Relaxed structures: Pm-3m LaMg(100) on P-3m1 CaMg2Sb2(0001)

6 cells of LaMg(100) on 5 of CaMg2Sb2(0001), with [001] along [1-100]; the film is strained by +1.6% and −2.2% in the plane and +0.4% along its normal. The learned potential PET-MAD placed the film on the substrate, for up to three pairs of terminations. DFT then relaxed up to 6 Å on each side of the interface, with the rest of the substrate held and the rest of the film rigid, and the same atoms of each slab alone.

The interface (15 Ca, 18 La, 48 Mg and 30 Sb atoms), relaxed in r2SCAN+rVV10:
111
Lattice="0 8.0572 0 -11.6295 -4.0286 0 0 0 46.08" pbc="T T F"
Mg -9.306 -2.681 7.019
Mg -6.981 1.347 7.019
Mg -2.329 1.347 7.019
Mg -4.655 5.376 7.019
Mg -0.003 5.376 7.019
Sb -6.979 -1.34 7.614
Sb -9.305 2.689 7.614
Sb -4.653 2.689 7.614
Sb -0.001 2.689 7.614
Sb -2.327 6.717 7.614
Ca -11.626 -4.027 9.57
Ca -9.3 0.002 9.57
Ca -4.648 0.002 9.57
Ca -6.974 4.031 9.57
Ca -2.322 4.031 9.57
Sb -9.304 -2.686 11.397
Sb -6.978 1.343 11.397
Sb -2.326 1.343 11.397
Sb -4.652 5.371 11.397
Sb 0 5.371 11.397
Mg -6.978 -1.343 12.324
Mg -9.304 2.686 12.324
Mg -4.652 2.686 12.324
Mg 0 2.686 12.324
Mg -2.326 6.714 12.324
Mg -9.304 -2.686 14.302
Mg -6.978 1.343 14.302
Mg -2.326 1.343 14.302
Mg -4.652 5.371 14.302
Mg 0 5.371 14.302
Sb -6.978 -1.343 15.23
Sb -9.304 2.686 15.23
Sb -4.652 2.686 15.23
Sb 0 2.686 15.23
Sb -2.326 6.714 15.23
Ca -9.304 0 17.082
Ca -4.652 0 17.082
Ca 0 0 17.082
Ca -6.978 4.029 17.082
Ca -2.326 4.029 17.082
Sb -9.304 -2.686 18.935
Sb -6.978 1.343 18.935
Sb -2.326 1.343 18.935
Sb -4.652 5.371 18.935
Sb 0 5.371 18.935
Mg -6.978 -1.343 19.862
Mg -9.304 2.686 19.862
Mg -4.652 2.686 19.862
Mg 0 2.686 19.862
Mg -2.326 6.714 19.862
Mg -9.304 -2.686 21.84
Mg -6.978 1.343 21.84
Mg -2.326 1.343 21.84
Mg -4.652 5.371 21.84
Mg 0 5.371 21.84
Sb -9.31 2.677 22.741
Sb -2.322 6.716 22.746
Sb -6.977 -1.348 22.77
Sb -4.665 2.683 22.788
Sb -0.004 2.68 22.765
Ca -9.304 -0.016 24.549
Ca -2.346 4.052 24.546
Ca -4.62 -0.041 24.561
Ca -11.621 4.022 24.588
Ca -7.069 4.028 24.572
Sb -11.628 1.339 26.335
Sb -7.063 1.335 26.495
Sb -2.353 1.309 26.537
Sb -4.609 5.434 26.521
Sb -9.332 -2.849 26.558
Mg -4.757 2.696 26.909
Mg -0.006 2.735 27.041
Mg -7.027 -1.349 27.091
Mg -2.164 6.643 27.432
Mg -9.413 2.467 27.556
La -4.506 0.117 28.943
La -6.997 4.163 29.002
La -11.613 -3.615 29.149
La -2.818 3.861 29.064
La -7.708 0.389 29.817
La -11.344 0.491 29.761
Mg -1.999 6.587 31.098
Mg -9.409 2.764 31.184
Mg -9.433 -2.053 31.332
Mg -5.403 2.435 31.305
Mg -5.544 6.105 31.343
Mg -1.764 2.002 31.476
La -11.406 0.318 33.093
La -7.582 0.314 33.133
La -3.782 0.257 33.322
La -7.461 4.263 33.336
La -3.534 4.338 33.288
La -11.461 -3.857 33.365
Mg -9.476 -1.752 35.25
Mg -5.6 -1.752 35.25
Mg -9.476 2.276 35.25
Mg -5.6 2.276 35.25
Mg -1.723 2.276 35.25
Mg -1.723 6.305 35.25
La -11.417 -3.769 37.243
La -11.417 0.26 37.243
La -7.54 0.26 37.243
La -3.664 0.26 37.243
La -7.54 4.289 37.243
La -3.664 4.289 37.243
Mg -9.477 -1.758 39.229
Mg -5.6 -1.758 39.229
Mg -9.477 2.271 39.229
Mg -5.6 2.27 39.229
Mg -1.724 2.271 39.229
Mg -1.724 6.299 39.229

The strained slab of Pm-3m LaMg(100) alone (18 La and 18 Mg atoms), relaxed in r2SCAN+rVV10:
36
Lattice="0 8.0572 0 -11.6295 -4.0286 0 0 0 23.04" pbc="T T F"
La -11.451 -3.808 6.648
La -3.686 0.212 6.638
La -3.699 4.243 6.641
La -11.438 0.217 6.661
La -7.583 0.216 6.666
La -7.562 4.245 6.653
Mg -9.507 -1.811 8.511
Mg -5.622 -1.793 8.503
Mg -9.509 2.245 8.511
Mg -5.619 2.226 8.502
Mg -1.759 2.231 8.5
Mg -1.757 6.258 8.5
La -11.454 -3.809 10.46
La -11.446 0.222 10.457
La -7.571 0.22 10.457
La -3.688 0.22 10.461
La -7.56 4.245 10.46
La -3.693 4.248 10.459
Mg -9.502 -1.796 12.423
Mg -5.626 -1.796 12.423
Mg -9.502 2.233 12.423
Mg -5.626 2.233 12.423
Mg -1.75 2.233 12.423
Mg -1.75 6.262 12.423
La -11.443 -3.812 14.416
La -11.443 0.217 14.416
La -7.567 0.217 14.416
La -3.69 0.217 14.416
La -7.567 4.245 14.416
La -3.69 4.245 14.416
Mg -9.503 -1.801 16.402
Mg -5.626 -1.801 16.402
Mg -9.503 2.227 16.402
Mg -5.626 2.227 16.402
Mg -1.75 2.227 16.402
Mg -1.75 6.256 16.402

The interface (15 Ca, 18 La, 48 Mg and 30 Sb atoms), relaxed in r2SCAN+rVV10:
111
Lattice="0 8.0572 0 -11.6295 -4.0286 0 0 0 44.8" pbc="T T F"
Mg -9.306 -2.681 6.573
Mg -6.981 1.347 6.573
Mg -2.329 1.347 6.573
Mg -4.655 5.376 6.573
Mg -0.003 5.376 6.573
Sb -6.979 -1.34 7.167
Sb -9.305 2.689 7.167
Sb -4.653 2.689 7.167
Sb -0.001 2.689 7.167
Sb -2.327 6.717 7.167
Ca -11.626 -4.027 9.124
Ca -9.3 0.002 9.124
Ca -4.648 0.002 9.124
Ca -6.974 4.031 9.124
Ca -2.322 4.031 9.124
Sb -9.304 -2.686 10.951
Sb -6.978 1.343 10.951
Sb -2.326 1.343 10.951
Sb -4.652 5.371 10.951
Sb 0 5.371 10.951
Mg -6.978 -1.343 11.878
Mg -9.304 2.686 11.878
Mg -4.652 2.686 11.878
Mg 0 2.686 11.878
Mg -2.326 6.714 11.878
Mg -9.304 -2.686 13.856
Mg -6.978 1.343 13.856
Mg -2.326 1.343 13.856
Mg -4.652 5.371 13.856
Mg 0 5.371 13.856
Sb -6.978 -1.343 14.784
Sb -9.304 2.686 14.784
Sb -4.652 2.686 14.784
Sb 0 2.686 14.784
Sb -2.326 6.714 14.784
Ca -9.304 0 16.636
Ca -4.652 0 16.636
Ca 0 0 16.636
Ca -6.978 4.029 16.636
Ca -2.326 4.029 16.636
Sb -9.304 -2.686 18.488
Sb -6.978 1.343 18.488
Sb -2.326 1.343 18.488
Sb -4.652 5.371 18.488
Sb 0 5.371 18.488
Mg -6.978 -1.343 19.416
Mg -9.304 2.686 19.416
Mg -4.652 2.686 19.416
Mg 0 2.686 19.416
Mg -2.326 6.714 19.416
Mg -9.304 -2.686 21.394
Mg -6.978 1.343 21.394
Mg -2.326 1.343 21.394
Mg -4.652 5.371 21.394
Mg 0 5.371 21.394
Sb -6.978 -1.354 22.32
Sb -9.297 2.694 22.318
Sb -4.659 2.693 22.317
Sb -0.004 2.677 22.307
Sb -2.322 6.706 22.306
Ca -11.598 -4.018 24.142
Ca -9.336 -0.053 24.105
Ca -4.621 -0.054 24.106
Ca -2.361 4.04 24.143
Ca -6.977 4.087 24.17
Sb -6.98 1.348 25.695
Sb -11.608 1.315 25.827
Sb -2.351 1.318 25.822
Sb -9.331 -2.673 26.361
Sb -4.624 5.385 26.362
Mg -6.977 -1.142 26.969
Mg -9.235 2.535 26.954
Mg -4.726 2.533 26.959
Mg -0.251 2.788 27.103
Mg -2.073 6.825 27.105
Mg -6.997 4.376 28.443
Mg -11.083 -3.634 28.726
Mg -11.224 1.203 28.739
Mg -6.981 1.218 28.659
Mg -2.724 1.204 28.738
Mg -2.854 4.412 28.701
La -4.959 -1.26 30.16
La -8.989 -1.246 30.193
La -8.941 2.787 30.815
La -5.007 2.797 30.801
La -1.048 2.863 30.959
La -1.29 6.876 30.953
Mg -6.966 0.574 32.516
Mg -6.979 5.062 32.559
Mg -10.751 -3.187 32.703
Mg -10.757 0.78 32.724
Mg -3.205 0.779 32.711
Mg -3.21 4.87 32.708
La -8.917 -1.201 34.669
La -5.041 -1.201 34.669
La -8.917 2.827 34.669
La -5.041 2.827 34.669
La -1.164 2.827 34.669
La -1.164 6.856 34.669
Mg -10.853 -3.218 36.644
Mg -10.853 0.811 36.644
Mg -6.976 0.811 36.644
Mg -3.099 0.811 36.644
Mg -6.976 4.84 36.644
Mg -3.099 4.84 36.644
La -8.917 -1.204 38.497
La -5.04 -1.204 38.497
La -8.917 2.825 38.497
La -5.04 2.825 38.497
La -1.164 2.825 38.497
La -1.164 6.853 38.497

The strained slab of Pm-3m LaMg(100) alone (18 La and 18 Mg atoms), relaxed in r2SCAN+rVV10:
36
Lattice="0 8.0572 0 -11.6295 -4.0286 0 0 0 23.04" pbc="T T F"
Mg -10.862 -3.171 6.529
Mg -10.851 0.721 6.536
Mg -6.99 0.651 6.532
Mg -3.09 0.7 6.527
Mg -3.105 4.907 6.535
Mg -6.987 4.957 6.533
La -8.939 -1.228 8.649
La -5.028 -1.22 8.645
La -8.909 2.808 8.609
La -5.05 2.8 8.601
La -1.195 2.801 8.63
La -1.136 6.836 8.634
Mg -10.858 -3.241 10.619
Mg -10.858 0.792 10.617
Mg -6.982 0.799 10.613
Mg -3.105 0.793 10.617
Mg -6.978 4.809 10.613
Mg -3.106 4.815 10.614
La -8.92 -1.224 12.588
La -5.043 -1.224 12.588
La -8.92 2.804 12.588
La -5.043 2.804 12.588
La -1.167 2.804 12.588
La -1.167 6.833 12.588
Mg -10.855 -3.241 14.563
Mg -10.855 0.788 14.563
Mg -6.978 0.788 14.563
Mg -3.102 0.788 14.563
Mg -6.978 4.817 14.563
Mg -3.102 4.817 14.563
La -8.919 -1.227 16.415
La -5.043 -1.227 16.415
La -8.919 2.801 16.415
La -5.043 2.801 16.415
La -1.166 2.801 16.415
La -1.166 6.83 16.415
